Relaxed structures: P4mm PbTiO3(100) on Fd-3m ZnAl2O4(100)

2 cells of PbTiO3(100) on 1 of ZnAl2O4(100), with [01-1] along [011]; the film is strained by +3.5% and −2.5% in the plane and −0.4% along its normal. The learned potential PET-MAD placed the film on the substrate, for up to three pairs of terminations. DFT then relaxed up to 6 Å on each side of the interface, with the rest of the substrate held and the rest of the film rigid, and the same atoms of each slab alone.

The strained slab of P4mm PbTiO3(100) alone (30 O, 10 Pb and 10 Ti atoms), relaxed in r2SCAN+rVV10:
50
Lattice="5.7 0 0 0 5.7 0 0 0 30.72" pbc="T T F"
O 2.379 0.288 6.675
O 5.198 0.288 6.679
O 2.348 3.138 6.679
O 5.229 3.138 6.675
Ti 0.932 1.98 6.8
Ti 3.782 4.83 6.8
Pb 3.77 2.041 8.441
Pb 0.92 4.891 8.441
O 0.943 1.713 8.596
O 3.793 4.563 8.596
O 2.376 0.309 10.535
O 5.226 3.159 10.535
O 5.22 0.304 10.554
Ti 0.918 2.013 10.575
O 2.37 3.154 10.554
Ti 3.768 4.863 10.575
O 0.981 1.679 12.475
Pb 3.684 2.131 12.474
O 3.831 4.529 12.475
Pb 0.834 4.981 12.474
O 2.364 0.277 14.416
O 5.247 0.284 14.415
Ti 0.905 2.001 14.412
O 2.397 3.134 14.415
O 5.214 3.127 14.416
Ti 3.755 4.851 14.412
O 0.981 1.679 16.357
Pb 3.684 2.131 16.356
O 3.831 4.529 16.357
Pb 0.834 4.981 16.356
O 2.364 0.277 18.298
O 5.247 0.284 18.297
Ti 0.905 2.001 18.294
O 2.397 3.134 18.297
O 5.214 3.127 18.298
Ti 3.755 4.851 18.294
O 0.957 1.669 20.216
Pb 3.743 2.147 20.184
O 3.807 4.52 20.216
Pb 0.893 4.997 20.184
O 2.321 0.267 22.198
O 5.265 0.266 22.19
Ti 0.928 1.986 22.22
O 2.415 3.116 22.19
O 5.171 3.117 22.198
Ti 3.779 4.836 22.22
O 0.945 1.668 24.049
Pb 3.777 2.273 23.986
O 3.795 4.518 24.049
Pb 0.927 5.123 23.986

The interface (18 Al, 66 O, 10 Pb, 10 Ti and 9 Zn atoms), relaxed in r2SCAN+rVV10:
113
Lattice="5.7 0 0 0 5.7 0 0 0 51.2" pbc="T T F"
O 1.222 3.282 6.68
O 4.199 5.044 7.171
Al 5.586 4.091 7.26
Zn 2.373 2.898 8.067
Al 4.188 5.674 8.894
O 5.65 1.139 8.974
O 0.074 4.367 9.035
O 2.756 1.27 9.1
Al 1.321 0.015 9.32
O 2.735 4.435 9.261
Zn 5.686 2.701 10.102
O 4.08 0.008 10.963
O 1.575 0.033 11.108
Al 2.866 1.433 11.126
Al 2.852 4.278 11.126
O 1.579 2.838 11.234
O 4.114 2.848 11.226
Zn 5.621 0 12.14
O 2.85 1.587 13.025
O 2.85 4.113 13.025
Al 1.425 2.85 13.139
Al 4.275 2.85 13.139
O 0 1.587 13.254
O 0 4.113 13.254
Zn 2.85 0 14.147
O 1.263 2.85 15.04
O 4.437 2.85 15.04
Al 0 1.425 15.155
Al 0 4.275 15.155
O 1.263 0 15.269
O 4.437 0 15.269
Zn 2.85 2.85 16.162
O 0 1.263 17.055
O 0 4.437 17.055
Al 1.425 0 17.17
Al 4.275 0 17.17
O 2.85 1.263 17.284
O 2.85 4.437 17.284
Zn 0 2.85 18.177
O 1.587 0 19.07
O 4.113 0 19.07
Al 2.85 1.425 19.185
Al 2.85 4.275 19.185
O 1.587 2.85 19.299
O 4.113 2.85 19.299
Zn 5.697 5.632 20.185
O 2.853 1.576 21.103
O 2.848 4.119 21.106
O 5.698 1.58 21.221
Al 1.427 2.856 21.194
Al 4.276 2.865 21.191
O 0.009 4.085 21.349
Zn 2.888 5.68 22.286
Al 5.68 1.317 23.011
O 1.262 2.757 23.083
O 4.446 2.775 23.145
O 4.527 5.67 23.261
O 1.257 0.037 23.444
Al 5.675 4.226 23.388
Zn 2.845 2.39 24.113
O 0.373 4.175 25.161
O 2.731 1.045 25.34
Al 1.477 5.538 25.359
O 4.412 2.594 27.096
O 1.528 5.376 27.11
Ti 3.29 1.132 27.236
Ti 0.248 3.755 27.194
O 4.408 5.455 27.249
O 1.515 2.539 27.277
Pb 0.479 1.005 29.043
O 2.906 1.086 29.105
O 0.058 3.983 29.085
Pb 3.284 4.055 29.054
Ti 3.219 1.145 31.044
O 1.523 2.517 31.043
O 4.376 2.535 31.015
Ti 0.362 3.951 31.032
O 1.513 5.365 31.011
O 4.352 5.37 31.036
O 2.891 1.065 32.961
Pb 0.492 1.212 32.96
O 0.041 3.915 32.961
Pb 3.342 4.062 32.96
Ti 3.212 1.14 34.898
O 1.495 2.499 34.901
O 4.339 2.531 34.902
Ti 0.363 3.99 34.898
O 4.345 5.349 34.901
O 1.489 5.381 34.902
O 2.891 1.065 36.843
Pb 0.492 1.212 36.842
O 0.041 3.915 36.843
Pb 3.342 4.062 36.842
Ti 3.212 1.14 38.78
O 1.495 2.499 38.782
O 4.339 2.531 38.784
Ti 0.363 3.99 38.78
O 4.345 5.349 38.782
O 1.489 5.381 38.784
O 2.881 1.089 40.702
Pb 0.509 1.153 40.67
O 0.031 3.939 40.702
Pb 3.359 4.003 40.67
Ti 3.198 1.117 42.706
O 1.478 2.481 42.676
O 4.328 2.575 42.685
Ti 0.348 3.967 42.706
O 4.327 5.331 42.676
O 1.478 5.425 42.685
Pb 0.635 1.119 44.472
O 2.88 1.101 44.536
O 0.03 3.95 44.536
Pb 3.485 3.969 44.472

The interface (18 Al, 66 O, 10 Pb, 10 Ti and 9 Zn atoms), relaxed in r2SCAN+rVV10:
113
Lattice="5.7 0 0 0 5.7 0 0 0 51.2" pbc="T T F"
O 1.256 3.025 6.666
O 4.095 4.468 7.175
Al 5.627 3.745 7.341
Zn 2.728 3.066 7.807
O 5.605 1.133 8.844
Al 4.187 5.597 8.903
O 2.794 1.261 8.987
O 0.087 4.39 9
Al 1.339 0.062 9.214
O 2.712 4.457 9.231
Zn 5.699 2.673 10.051
O 4.083 0.008 10.907
O 1.557 0.072 11.018
Al 2.865 1.448 11.032
Al 2.824 4.289 11.069
O 1.567 2.847 11.177
O 4.112 2.855 11.159
Zn 5.629 0.003 12.078
O 2.85 1.587 12.959
O 2.85 4.113 12.959
Al 1.425 2.85 13.073
Al 4.275 2.85 13.073
O 0 1.587 13.188
O 0 4.113 13.188
Zn 2.85 0 14.081
O 1.263 2.85 14.974
O 4.437 2.85 14.974
Al 0 1.425 15.089
Al 0 4.275 15.089
O 1.263 0 15.203
O 4.437 0 15.203
Zn 2.85 2.85 16.096
O 0 1.263 16.99
O 0 4.437 16.99
Al 1.425 0 17.104
Al 4.275 0 17.104
O 2.85 1.263 17.219
O 2.85 4.437 17.219
Zn 0 2.85 18.112
O 1.587 0 19.005
O 4.113 0 19.005
Al 2.85 1.425 19.119
Al 2.85 4.275 19.119
O 1.587 2.85 19.234
O 4.113 2.85 19.234
Zn 5.697 5.698 20.092
O 2.848 1.568 21.05
Al 1.449 2.849 21.134
Al 4.269 2.852 21.121
O 2.848 4.133 21.05
O 0.029 1.589 21.185
O 0.034 4.109 21.187
Zn 2.828 0.003 22.32
Al 5.666 1.385 23.021
O 4.484 2.852 23.011
Al 5.678 4.308 23.025
O 1.213 2.845 23.053
O 4.539 5.69 23.129
O 1.186 0.006 23.549
Zn 2.905 2.837 24.155
O 2.97 1.366 25.261
O 2.801 4.245 25.334
Al 1.964 0.013 25.367
O 1.146 0.062 26.918
Pb 1.949 2.957 27.146
Pb 4.489 0.359 27.214
O 4.376 2.686 27.276
O 2.843 1.313 29.014
Ti 4.469 3.056 29.049
O 2.883 4.216 28.999
Ti 1.478 0.124 29.09
O 0.103 4.258 29.111
O 0.018 1.32 29.16
Pb 4.392 0.319 31.028
O 4.244 2.716 31.025
Pb 1.65 3.137 31.005
O 1.512 5.594 31
Ti 1.525 0.196 32.941
O 0.034 1.328 32.944
O 2.916 1.322 32.945
Ti 4.375 3.046 32.941
O 0.066 4.172 32.945
O 2.884 4.178 32.944
Pb 4.446 0.325 34.884
O 4.299 2.724 34.885
Pb 1.596 3.175 34.884
O 1.449 5.574 34.885
Ti 1.525 0.196 36.822
O 0.034 1.328 36.825
O 2.916 1.322 36.826
Ti 4.375 3.046 36.822
O 0.066 4.172 36.826
O 2.884 4.178 36.825
Pb 4.446 0.325 38.766
O 4.299 2.724 38.767
Pb 1.596 3.175 38.766
O 1.449 5.574 38.767
Ti 1.515 0.205 40.666
O 0.056 1.343 40.679
O 2.908 1.349 40.697
Ti 4.365 3.055 40.666
O 0.058 4.199 40.697
O 2.906 4.194 40.679
O 4.337 2.757 42.639
O 1.487 5.607 42.639
Pb 4.36 0.25 42.794
Pb 1.51 3.1 42.794
Ti 1.499 0.18 44.438
Ti 4.349 3.03 44.438
O 0.08 1.34 44.569
O 2.896 1.34 44.571
O 0.046 4.19 44.571
O 2.93 4.19 44.569

The strained slab of P4mm PbTiO3(100) alone (30 O, 10 Pb and 10 Ti atoms), relaxed in r2SCAN+rVV10:
50
Lattice="5.7 0 0 0 5.7 0 0 0 30.72" pbc="T T F"
Pb 4.189 0.432 6.702
O 4.086 2.71 6.675
Pb 1.669 3.281 6.701
O 1.763 5.558 6.673
O 0.113 1.414 8.449
O 0.023 4.271 8.434
Ti 1.485 0.169 8.503
Ti 4.382 3.019 8.503
O 3.039 1.204 8.607
O 2.801 4.055 8.609
Pb 4.392 0.311 10.527
O 4.354 2.711 10.492
Pb 1.564 3.156 10.534
O 1.453 5.557 10.493
Ti 1.532 0.182 12.417
O 0.041 1.315 12.42
O 2.923 1.309 12.421
Ti 4.382 3.032 12.417
O 0.073 4.159 12.421
O 2.891 4.165 12.42
Pb 4.454 0.312 14.36
O 4.307 2.711 14.361
Pb 1.604 3.162 14.36
O 1.457 5.561 14.361
Ti 1.532 0.182 16.298
O 0.041 1.315 16.301
O 2.923 1.309 16.302
Ti 4.382 3.032 16.298
O 0.073 4.159 16.302
O 2.891 4.165 16.301
Pb 4.454 0.312 18.242
O 4.307 2.711 18.243
Pb 1.604 3.162 18.242
O 1.457 5.561 18.243
Ti 1.523 0.192 20.142
Ti 4.373 3.042 20.142
O 0.063 1.33 20.155
O 2.916 1.336 20.173
O 0.066 4.186 20.173
O 2.913 4.18 20.155
O 4.345 2.744 22.115
O 1.494 5.594 22.115
Pb 4.368 0.237 22.27
Pb 1.518 3.087 22.27
Ti 1.506 0.167 23.915
Ti 4.356 3.017 23.915
O 0.088 1.327 24.045
O 2.904 1.327 24.047
O 0.054 4.177 24.047
O 2.938 4.177 24.045
